Relaxed structures from a DFT study of the 180° domain wall on (21-30) in wurtzite Zn0.500Mg0.500O

They can include metastable forms and reference structures, such as a clean host or a free molecule. Learned potentials proposed many of the starting structures, and made any amorphous part.

The alloy with the wall at one place (54 Mg, 108 O and 54 Zn atoms), relaxed in r2SCAN+rVV10:
216
Lattice="10.2627 0 0 0 8.5917 0 0.0041 3.0547 28.8301" pbc="T T T"
Zn 4.841 0.249 0.396
O 7.92 0.247 0.391
O 2.813 0.252 0.379
Zn 9.963 0.259 0.404
Mg 2.26 2.068 0.734
O 0.248 2.088 0.761
O 5.375 2.086 0.754
Mg 7.376 2.062 0.772
O 2.803 5.773 1.451
Zn 4.84 5.777 1.472
O 7.939 5.77 1.482
Mg 9.946 5.782 1.472
O 0.282 7.61 1.803
Mg 2.247 7.61 1.766
O 5.376 7.616 1.817
Zn 7.367 7.609 1.798
O 2.799 2.706 2.5
Zn 4.776 2.701 2.519
O 7.98 2.71 2.51
Mg 9.95 2.719 2.522
O 5.375 4.54 2.882
Zn 7.363 4.538 2.89
O 0.283 4.554 2.871
Mg 2.252 4.55 2.861
O 2.823 8.218 3.554
Mg 4.792 8.227 3.584
O 7.97 8.231 3.577
Mg 9.944 8.252 3.559
O 0.245 1.489 3.939
Zn 2.226 1.469 3.929
O 5.389 1.47 3.922
Zn 7.37 1.488 3.927
O 2.8 5.16 4.642
Mg 9.957 5.147 4.653
Zn 4.781 5.187 4.651
O 7.986 5.159 4.652
O 0.229 7.008 4.979
Zn 2.218 7.017 5.004
O 5.413 7.011 4.984
Mg 7.38 6.994 4.975
O 2.809 2.082 5.704
Zn 4.794 2.088 5.687
O 7.975 2.09 5.704
Mg 9.947 2.083 5.719
Zn 7.359 3.924 6.048
O 0.294 3.917 6.053
Mg 2.263 3.926 6.066
O 5.373 3.934 6.055
O 2.843 7.598 6.776
Mg 4.809 7.59 6.751
O 7.93 7.601 6.758
Zn 9.922 7.624 6.766
Mg 2.246 0.842 7.114
O 5.363 0.848 7.108
O 0.277 0.866 7.133
Zn 7.346 0.86 7.101
O 2.83 4.538 7.831
O 7.957 4.547 7.823
Zn 9.943 4.541 7.814
Zn 4.809 4.543 7.85
O 0.264 6.39 8.186
Mg 2.237 6.365 8.178
O 5.404 6.39 8.183
Mg 7.378 6.385 8.19
O 2.835 1.458 8.885
Mg 4.809 1.483 8.871
O 7.959 1.459 8.882
Mg 9.932 1.466 8.899
O 0.256 3.307 9.243
Zn 7.374 3.303 9.227
Zn 2.243 3.309 9.252
O 5.395 3.306 9.252
O 2.796 6.999 9.949
O 7.985 6.987 9.947
Zn 4.785 6.983 9.964
Mg 9.949 7.005 9.96
O 0.284 8.837 10.301
O 5.362 8.845 10.3
Zn 7.344 8.811 10.289
Mg 2.256 8.851 10.332
O 2.849 3.924 11.024
O 7.941 3.935 11.011
Zn 9.928 3.916 11.018
Mg 4.82 3.953 11.005
O 0.243 5.765 11.37
Zn 2.233 5.76 11.38
O 5.417 5.777 11.381
Mg 7.381 5.783 11.358
O 7.929 9.442 12.071
Zn 9.914 9.443 12.062
O 2.855 9.452 12.089
Mg 4.825 9.458 12.084
O 0.278 2.685 12.425
Mg 2.252 2.693 12.434
O 5.359 2.716 12.434
Zn 7.341 2.7 12.415
O 2.848 6.382 13.149
Mg 4.813 6.388 13.144
O 7.945 6.382 13.133
Zn 9.93 6.373 13.159
O 0.283 8.217 13.477
Mg 2.254 8.218 13.492
O 5.374 8.224 13.501
Zn 7.358 8.216 13.517
O 2.847 3.299 14.206
Mg 4.812 3.308 14.228
O 7.928 3.302 14.203
Zn 9.911 3.316 14.182
O 0.261 5.137 14.539
Mg 2.268 5.129 14.53
Zn 7.389 5.15 14.529
O 5.347 5.15 14.549
Zn 9.978 8.858 15.231
O 2.783 8.843 15.264
O 7.947 8.843 15.254
Zn 4.821 8.858 15.264
O 0.225 2.103 15.619
Mg 2.24 2.081 15.602
O 5.405 2.082 15.623
Mg 7.405 2.064 15.623
Mg 0.285 5.765 16.399
O 2.288 5.761 16.39
Zn 5.437 5.781 16.404
O 7.481 5.756 16.398
O 10.056 7.606 16.75
Mg 2.851 7.58 16.764
O 4.854 7.587 16.773
Zn 8.011 7.589 16.751
Mg 0.276 2.725 17.49
O 2.277 2.699 17.463
Zn 5.46 2.682 17.498
O 7.505 2.696 17.47
Zn 2.888 4.523 17.781
O 4.887 4.529 17.809
Mg 8.005 4.541 17.829
O 9.966 4.552 17.809
Mg 0.323 8.218 18.521
O 2.29 8.222 18.523
Zn 5.478 8.225 18.51
O 7.458 8.214 18.522
Mg 2.875 10.065 18.846
O 4.846 10.053 18.874
Zn 8.047 10.06 18.894
O 10.029 10.058 18.887
Zn 0.335 5.158 19.577
O 2.318 5.162 19.573
Zn 5.467 5.158 19.597
O 7.445 5.15 19.598
Mg 2.9 7.002 19.933
O 4.878 7.005 19.95
Mg 8.013 6.984 19.948
O 9.985 7.001 19.936
Mg 5.455 10.65 20.636
O 2.339 10.661 20.641
Zn 0.354 10.687 20.661
O 7.422 10.677 20.655
Zn 2.904 3.917 20.976
O 4.896 3.906 21
Mg 8.026 3.92 21.009
O 9.994 3.93 21.005
Mg 0.318 7.602 21.697
O 2.287 7.61 21.696
Zn 5.476 7.62 21.74
O 7.465 7.609 21.723
Mg 2.887 9.438 22.07
O 10.037 9.448 22.081
O 4.856 9.46 22.072
Zn 8.051 9.464 22.07
Zn 0.351 4.532 22.779
O 2.334 4.543 22.764
O 7.413 4.543 22.763
Mg 5.44 4.562 22.764
Mg 2.878 6.398 23.109
O 4.848 6.386 23.139
O 10.027 6.382 23.129
Zn 8.041 6.363 23.156
O 2.303 10.057 23.838
Mg 5.465 10.078 23.83
O 7.44 10.064 23.846
Mg 0.332 10.068 23.856
Zn 2.913 3.301 24.183
O 4.892 3.324 24.182
Zn 8.026 3.335 24.188
O 10.007 3.312 24.191
Zn 0.347 7.016 24.902
O 2.336 6.995 24.895
Mg 5.447 6.995 24.904
O 7.415 6.996 24.905
O 4.901 8.843 25.246
Mg 8.034 8.822 25.248
Zn 2.918 8.844 25.264
O 9.999 8.848 25.265
Zn 0.339 3.92 25.97
O 2.329 3.93 25.962
Mg 5.447 3.937 25.957
O 7.411 3.928 25.962
Mg 2.875 5.78 26.334
O 4.841 5.764 26.306
Zn 8.044 5.754 26.3
O 10.029 5.768 26.313
O 2.291 9.437 27.036
O 7.471 9.447 27.019
Zn 5.488 9.453 27.025
Mg 0.321 9.44 27.053
Zn 2.882 11.265 27.352
O 4.927 11.288 27.362
Mg 7.997 11.292 27.361
O 9.997 11.277 27.358
Zn 5.458 6.375 28.042
Mg 0.271 6.408 28.089
O 2.278 6.392 28.075
O 7.5 6.361 28.091
Zn 2.891 8.191 28.424
O 4.942 8.208 28.439
Mg 7.964 8.213 28.443
O 9.969 8.224 28.442
